Relaxed point defects in Zr2Ir3In2 (R-3m)

Each is one defect in a periodic cell, named by the atoms that it adds and removes. Nearby atoms may have rearranged, and its site needn't be the most stable one. Unless it was free, the lattice is the bulk crystal's, which may come from another functional.

One Zr vacancy (In14Ir21Zr13), relaxed in r2SCAN:
48
Lattice="-2.3053 -6.6548 7.2597 -6.9159 -1.331 -7.2597 4.6106 -5.3239 -7.2597" pbc="T T T"
Ir -2.305 -6.654 -14.495
In -2.305 -6.654 -11.537
Zr -4.306 -7.813 -8.338
Zr -0.302 -7.808 -8.338
Zr -2.308 -4.343 -8.338
Ir -2.3 -9.374 -7.243
Ir -4.663 -5.299 -7.243
Ir 0.047 -5.29 -7.243
Ir -2.305 -6.654 -6.751
Zr -4.57 -10.633 -6.191
Zr 2.273 -6.627 -6.191
Zr -4.618 -2.703 -6.191
Ir -0.06 -7.964 -5.689
Ir -4.562 -7.944 -5.689
Ir -2.293 -4.056 -5.689
Ir -2.312 -12.054 -5.604
Ir 2.374 -3.96 -5.604
Ir -6.978 -3.949 -5.604
In -2.278 -9.054 -4.462
In -4.397 -5.478 -4.462
In -0.241 -5.431 -4.462
In -2.143 -11.829 -2.909
In -6.868 -4.208 -2.909
In 2.095 -3.927 -2.909
In -4.626 -8.11 -2.815
In 0.116 -7.937 -2.815
In -2.405 -3.917 -2.815
Ir -6.916 -9.389 -1.658
Ir -2.3 -9.338 -1.672
Ir 2.368 -9.28 -1.658
Ir -4.632 -5.317 -1.672
Ir 0.016 -5.308 -1.672
Ir -2.368 -1.295 -1.658
Zr 0.054 -10.594 -1.053
Zr -6.896 -6.728 -1.053
Zr -2.305 -6.654 -1.092
Zr -0.073 -2.642 -1.053
Ir -4.588 -8.073 -0.033
Ir 0.065 -7.922 -0.033
Ir -2.392 -3.968 -0.033
Zr -2.277 -9.33 1.036
Zr -4.637 -5.341 1.036
Zr -0.002 -5.292 1.036
Ir -2.305 -6.654 1.631
In -4.571 -8.039 2.789
In 0.027 -7.925 2.789
In -2.371 -4 2.789
In -2.305 -6.654 4.435

One Ir vacancy (In14Ir20Zr14), relaxed in r2SCAN:
48
Lattice="-2.3053 -6.6548 7.2597 -6.9159 -1.331 -7.2597 4.6106 -5.3239 -7.2597" pbc="T T T"
In -2.305 -6.655 -11.777
In -2.297 -9.304 -10.085
In -4.603 -5.338 -10.085
In -0.016 -5.323 -10.085
Ir -2.305 -6.655 -8.925
Zr -4.613 -7.974 -8.325
Zr -0.009 -7.994 -8.325
Zr -2.294 -3.997 -8.325
Ir -2.299 -9.308 -7.258
Ir -4.606 -5.333 -7.258
Ir -0.01 -5.323 -7.258
Zr -4.607 -10.69 -6.218
Zr -2.305 -6.655 -6.204
Zr 2.34 -6.63 -6.218
Zr -4.649 -2.644 -6.218
Ir -2.292 -11.973 -5.596
Ir -4.606 -8.017 -5.609
Ir 0.025 -7.966 -5.609
Ir -6.918 -4.007 -5.596
Ir -2.335 -3.981 -5.609
Ir 2.294 -3.984 -5.596
In -2.319 -9.312 -4.429
In -4.6 -5.315 -4.429
In 0.003 -5.338 -4.429
In -4.613 -7.972 -2.83
In -0.011 -7.995 -2.83
In -2.292 -3.997 -2.83
Ir -6.904 -9.325 -1.664
Ir -2.276 -9.328 -1.651
Ir 2.307 -9.303 -1.664
Ir -4.635 -5.344 -1.651
Ir -0.005 -5.292 -1.651
Ir -2.318 -1.337 -1.664
Zr -2.305 -6.655 -1.055
Zr 0.038 -10.665 -1.042
Zr -6.95 -6.679 -1.042
Zr -0.004 -2.62 -1.042
Ir -4.6 -7.987 -0.001
Ir -0.005 -7.976 -0.001
Ir -2.311 -4.002 -0.001
Zr -2.317 -9.313 1.065
Zr -4.602 -5.316 1.065
Zr 0.003 -5.336 1.065
Ir -2.305 -6.655 1.666
In -4.595 -7.986 2.825
In -0.007 -7.972 2.825
In -2.314 -4.006 2.825
In -2.305 -6.655 4.517

One In vacancy (In13Ir21Zr14), relaxed in r2SCAN:
48
Lattice="-2.3053 -6.6548 7.2597 -6.9159 -1.331 -7.2597 4.6106 -5.3239 -7.2597" pbc="T T T"
In -2.278 -9.09 -10.171
In -4.428 -5.461 -10.171
In -0.21 -5.414 -10.171
Ir -2.305 -6.655 -8.819
Zr -4.612 -8.02 -8.295
Zr 0.03 -7.97 -8.295
Zr -2.334 -3.975 -8.295
Ir -2.315 -9.319 -7.266
Ir -4.607 -5.315 -7.266
Ir 0.006 -5.331 -7.266
Zr -2.305 -6.655 -6.181
Zr -4.617 -10.765 -6.133
Zr 2.41 -6.602 -6.133
Zr -4.709 -2.598 -6.133
Ir -2.209 -11.91 -5.632
Ir -4.604 -8.053 -5.58
Ir 0.055 -7.946 -5.58
Ir -6.904 -4.111 -5.632
Ir -2.367 -3.965 -5.58
Ir 2.197 -3.944 -5.632
In -2.286 -9.325 -4.428
In -4.628 -5.337 -4.428
In -0.002 -5.303 -4.428
In -4.614 -7.984 -2.821
In 0 -7.989 -2.821
In -2.302 -3.991 -2.821
Ir -2.323 -9.319 -1.666
Ir -4.604 -5.307 -1.666
Ir 0.011 -5.338 -1.666
Ir -6.914 -9.289 -1.643
Ir 2.28 -9.329 -1.643
Ir -2.282 -1.347 -1.643
Zr -0.03 -10.669 -1.086
Zr -2.305 -6.655 -1.063
Zr -6.919 -6.618 -1.086
Zr 0.033 -2.677 -1.086
Ir -4.632 -7.977 0.007
Ir 0.003 -8.008 0.007
Ir -2.287 -3.979 0.007
Zr -2.35 -9.31 1.062
Zr 0.017 -5.366 1.062
Zr -4.583 -5.289 1.062
Ir -2.305 -6.655 1.662
In -4.64 -7.953 2.855
In -0.014 -8.028 2.855
In -2.262 -3.984 2.855
In -2.305 -6.655 4.426
Ir -2.305 -6.655 7.246
